Relaxed surfaces of LuSiO2N (C2/c)

Miller indices refer to the conventional cell with roughly a = 12.0 Å, b = 7.0 Å, c = 9.8 Å, beta = 114.2°. A slab's termination, or an adsorbate's site, needn't be the most stable one. Unless it was free, the lattice is the bulk crystal's, which may come from another functional.

A (10-1) slab (18 Lu, 18 N, 36 O and 18 Si atoms), relaxed in r2SCAN with the first 34 atoms held:
90
Lattice="6.9536 0 0 0 12.1154 0 0 0 29.3577" pbc="T T F"
O 0.685 0.709 12.062
O 2.792 6.767 12.062
O 6.269 3.412 12.853
O 4.162 9.47 12.853
Lu 1.828 2.8 13.292
Lu 1.649 8.858 13.292
Si 0.289 0.103 13.53
Si 3.188 6.161 13.53
N 5.545 0.12 13.577
N 4.885 6.177 13.577
O 3.847 2.158 13.782
O 6.583 8.216 13.782
O 2.772 4.639 13.977
O 0.705 10.697 13.977
N 1.092 1.061 14.679
Si 4.657 1.061 14.679
Lu 5.215 4.09 14.679
N 2.385 7.119 14.679
Si 5.773 7.119 14.679
Lu 5.215 10.148 14.679
O 0.705 3.541 15.381
O 2.772 9.599 15.381
O 6.583 6.022 15.575
O 3.847 12.08 15.575
Si 0.289 2.02 15.828
N 5.545 2.003 15.78
Si 3.188 8.077 15.828
N 4.885 8.061 15.78
Lu 1.649 5.381 16.066
Lu 1.828 11.438 16.066
O 4.162 4.768 16.505
O 6.269 10.826 16.505
O 0.685 1.414 17.295
O 2.792 7.472 17.295
O 6.102 3.126 7.76
O 4.329 9.184 7.76
Si 6.656 2.147 8.921
Lu 5.094 4.579 8.947
Si 3.775 8.204 8.921
Lu 5.337 10.636 8.947
O 6.218 0.545 9.046
O 4.213 6.602 9.046
N 1.377 1.972 9.191
N 2.1 8.029 9.191
O 3.123 4.143 9.416
O 0.354 10.2 9.416
Si 2.215 3.009 10.199
Lu 2.2 6.045 10.184
Si 1.262 9.066 10.199
Lu 1.277 12.103 10.184
N 5.865 2.89 10.302
N 4.566 8.948 10.302
O 6.015 5.448 10.849
O 4.415 11.506 10.849
O 3.034 2.048 11.254
N 1.352 4.067 11.256
O 0.443 8.106 11.254
N 2.125 10.124 11.256
Si 6.624 3.987 11.359
Si 3.806 10.044 11.359
Lu 4.979 1.367 11.686
Lu 5.452 7.424 11.686
Lu 4.979 0.756 17.671
Lu 5.452 6.814 17.671
Si 3.806 4.194 17.999
Si 6.624 10.252 17.999
O 3.034 0.074 18.104
N 2.125 4.114 18.102
O 0.443 6.132 18.104
N 1.352 10.171 18.102
O 4.415 2.733 18.508
O 6.015 8.79 18.508
N 4.566 5.29 19.055
N 5.865 11.348 19.055
Lu 1.277 2.135 19.174
Si 1.262 5.172 19.158
Lu 2.2 8.193 19.174
Si 2.215 11.23 19.158
O 0.354 4.038 19.941
O 3.123 10.095 19.941
N 1.377 0.151 20.167
N 2.1 6.209 20.167
O 6.218 1.578 20.312
O 4.213 7.636 20.312
Lu 5.337 3.602 20.411
Si 3.775 6.034 20.436
Lu 5.094 9.66 20.411
Si 6.656 12.092 20.436
O 4.329 5.054 21.598
O 6.102 11.112 21.598

A (110) slab (24 Lu, 24 N, 48 O and 24 Si atoms), relaxed in r2SCAN with the first 42 atoms held:
120
Lattice="9.7425 0 0 -4.772 13.0549 0 0 0 27.0573" pbc="T T F"
Si 7.962 0.867 11.547
N 7.307 2.433 11.51
Si 5.576 7.395 11.547
N 4.921 8.961 11.51
Lu -0.457 3.686 11.592
Lu -2.843 10.213 11.592
O -0.194 1.036 11.909
O -2.58 7.564 11.909
O 6.93 0.07 12.541
N 3.054 1.493 12.476
Si 2.436 3.075 12.529
O 4.544 6.597 12.541
N 0.668 8.02 12.476
Si 0.05 9.602 12.529
Lu 5.329 1.965 12.674
Lu 2.943 8.493 12.674
O 3.703 4.042 12.878
O 1.317 10.569 12.878
Lu 1.193 0.44 13.529
O -1.168 4.437 13.505
Lu -1.193 6.968 13.529
O -3.554 10.964 13.505
O 1.168 2.971 13.552
O -1.218 9.499 13.552
O 6.039 3.366 14.179
O 3.653 9.893 14.179
Lu 4.414 5.442 14.383
Lu 2.028 11.97 14.383
O 5.199 0.811 14.516
Si 7.307 4.333 14.528
O 2.813 7.338 14.516
Si 4.921 10.86 14.528
N 6.689 5.915 14.581
N 4.303 12.442 14.581
O 0.194 6.371 15.149
O -2.192 12.899 15.149
Si 4.167 0.013 15.51
Lu 0.457 3.722 15.466
N 2.436 4.974 15.547
Si 1.781 6.541 15.51
Lu -1.929 10.25 15.466
N 0.05 11.502 15.547
O 6.091 7.474 7.507
O 8.67 0.238 7.711
Lu 6.114 9.559 7.831
O 3.481 6.402 8.315
O 1.097 12.86 8.341
Si 7.313 0.617 8.528
N 6.721 2.207 8.645
Si 4.877 7.185 8.574
O 0.667 9.957 8.641
O 2.951 3.443 8.684
N 4.31 8.836 8.701
Lu 4.569 1.695 8.888
Lu 2.129 8.224 8.914
O -2.06 9.262 9.062
Lu 0.202 0.266 9.44
O 0.214 2.492 9.35
Si 1.797 2.71 9.608
Si -0.496 9.306 9.572
N 2.414 1.084 9.651
N 0.006 7.665 9.658
O 5.404 10.94 9.697
Lu -1.958 6.507 9.896
Si 6.777 3.132 10.038
O 7.716 4.472 9.972
N 5.538 6.583 10.028
Si 4.314 9.763 10.142
N 3.067 13.053 10.099
Lu 3.599 4.969 10.222
O 5.14 3.383 10.333
Lu 1.239 11.676 10.255
O 2.712 9.914 10.43
O 2.276 6.858 10.718
O 4.668 0.331 10.763
N 1.84 3.677 11.041
N -0.578 10.161 11.029
Si 3.055 0.493 11.108
Si 0.693 7.052 11.112
O -0.342 5.853 11.462
O -2.62 12.297 11.573
O -2.152 8.166 15.484
O 0.342 1.555 15.595
Si 9.05 0.356 15.946
Si 6.688 6.915 15.949
N 7.903 3.731 16.017
N 5.549 10.302 16.028
O 7.466 0.55 16.339
O 5.074 7.077 16.294
O 2.258 10.548 16.627
O 4.603 4.025 16.725
Lu 6.144 2.439 16.835
Lu 3.731 8.786 16.802
Si 0.656 10.699 16.915
N 4.204 0.824 17.029
Si 2.965 4.276 17.02
N 1.904 7.409 16.958
O 2.026 2.936 17.086
Lu 1.958 0.901 17.161
Si 7.945 4.697 17.449
N 7.329 6.323 17.407
O -0.433 9.523 17.36
N 4.965 12.798 17.399
Si 5.467 11.157 17.485
Lu -0.202 7.141 17.618
O -0.214 4.916 17.707
O -2.712 11.2 17.996
Lu 2.842 12.239 18.143
Lu 5.173 5.713 18.17
O 6.791 3.965 18.374
N 3.022 5.201 18.413
O 4.304 10.505 18.416
N 0.66 11.627 18.357
Si 4.866 0.222 18.483
Si 2.43 6.79 18.53
O 6.262 1.006 18.742
O 3.873 7.603 18.716
Lu -1.143 10.903 19.227
O 1.072 7.17 19.346
O -1.12 12.988 19.551

A (11-1) slab (12 Lu, 12 N, 24 O and 12 Si atoms), relaxed in r2SCAN with the first 28 atoms held:
60
Lattice="6.9498 0 0 -0.1264 9.8341 0 0 0 27.7577" pbc="T T F"
O 5.498 3.083 11.437
Si 4.772 9.589 11.58
N 6.47 9.65 11.56
O 4.434 7.994 11.666
Si 6.28 4.392 12.029
N 2.728 4.496 12.08
O 5.469 5.683 12.632
O 4.425 0.766 12.771
Lu 3.485 6.521 12.954
Lu -0.016 1.54 13.094
O 0.906 7.241 13.096
N 0.223 3.854 13.37
Si 1.919 3.893 13.445
O 2.314 2.303 13.498
O 1.023 0.022 14.26
Si 1.292 8.265 14.312
N 2.988 8.305 14.388
Lu 3.354 0.785 14.663
O 2.305 4.917 14.662
Lu 6.676 5.638 14.804
O 5.862 1.559 14.987
O 4.692 6.476 15.125
N 0.483 7.663 15.678
Si 3.88 7.767 15.729
O 5.727 4.165 16.092
N 3.691 2.508 16.198
Si 5.389 2.57 16.178
O 4.662 9.076 16.321
O 4.089 9.517 7.799
Si 4.921 0.807 8.739
O 4.652 2.451 8.835
N 6.621 0.85 8.875
Lu 3.139 8.33 9.346
Lu 6.851 2.964 9.505
O 2.084 3.796 9.521
O 1.166 8.678 9.896
Si 0.519 0.264 10.181
N 4.089 0.321 10.223
O 2.636 6.417 10.262
Si 1.931 5.005 10.611
N 0.2 5.133 10.741
O 1.302 1.613 10.76
Lu 3.405 2.458 10.755
Lu 6.74 7.349 11.341
Lu 3.42 4.81 16.416
O 2.035 0.712 16.998
N 3.011 7.026 17.017
Lu 6.756 9.701 17.003
Si 1.28 7.154 17.147
N 6.197 2.004 17.534
O 0.575 5.741 17.496
Si 2.819 2.061 17.577
O 2.044 3.481 17.862
O 1.127 8.362 18.237
Lu 3.31 9.195 18.252
Lu 0.072 3.829 18.411
N 3.666 1.474 18.883
O 5.508 9.707 18.923
Si 5.366 1.518 19.018
O 6.072 2.642 19.958

A (100) slab (12 Lu, 12 N, 24 O and 12 Si atoms), relaxed in r2SCAN with the first 22 atoms held:
60
Lattice="6.9536 0 0 0 9.7425 0 0 0 26.2888" pbc="T T F"
Lu 5.304 4.414 11.399
Lu 1.649 9.285 11.399
N 2.068 1.817 11.693
Si 3.766 1.781 11.727
Si 3.188 6.652 11.727
N 4.885 6.689 11.693
O 4.162 0.194 11.777
O 2.792 5.065 11.777
O 4.182 2.813 12.932
O 2.772 7.684 12.932
Lu 1.738 3.678 13.144
Lu 5.215 8.549 13.144
O 6.248 4.544 13.357
O 0.705 9.415 13.357
O 0.685 2.291 14.512
O 6.269 7.162 14.512
Si 0.289 0.704 14.561
N 5.545 0.668 14.596
N 1.408 5.539 14.596
Si 6.665 5.576 14.561
Lu 5.126 2.943 14.89
Lu 1.828 7.814 14.89
O 3.952 2.228 7.719
Lu 2.074 1.321 7.898
O 2.473 7.011 7.871
Si 3.273 7.906 8.948
O 2.928 9.566 8.969
N 2 3.12 9.109
Si 3.764 3.19 9.057
N 4.958 7.974 9.076
O 4.093 4.746 9.226
Lu 1.837 5.535 9.321
O 0.429 1.131 9.598
Lu 5.322 0.293 9.766
O 6.787 5.966 9.993
N 4.54 2.369 10.341
Si 5.808 7.209 10.336
Si 1.133 2.43 10.408
N 2.472 7.392 10.392
O 6.566 8.588 11.006
O 0.243 3.484 11.2
O 3.72 8.744 15.089
O 3.089 3.64 15.283
N 1.063 0.116 15.948
Si 4.61 0.055 15.88
N 5.949 4.835 15.897
Si 2.331 5.019 15.953
O 3.311 6.261 16.295
Lu 1.845 2.192 16.523
O 3.906 1.355 16.691
Lu 5.313 6.693 16.968
O 0.616 7.482 17.063
N 1.481 4.254 17.213
Si 0.287 9.038 17.232
N 5.476 9.108 17.18
O 6.405 2.661 17.32
Si 6.75 4.322 17.34
Lu 5.55 1.164 18.391
O 5.95 5.217 18.418
O 0.475 0.257 18.57
